Relaxed crystal structures

TbAsO4 (I41/amd), relaxed in r2SCAN+rVV10:
{"group": "I4_1/amd", "origin": 2, "cell": {"a": 7.065, "c": 6.298}, "sites": [["Tb", "4a", 0, 0.75, 0.125], ["As", "4b", 0, 0.25, 0.375], ["O", "16h", 0, 0.0684, 0.2014]]}

CaMoO4 (I41/amd), relaxed in r2SCAN+rVV10:
{"group": "I4_1/amd", "origin": 2, "cell": {"a": 7.324, "c": 6.572}, "sites": [["Ca", "4a", 0, 0.75, 0.125], ["Mo", "4b", 0, 0.25, 0.375], ["O", "16h", 0, 0.0608, 0.2088]]}
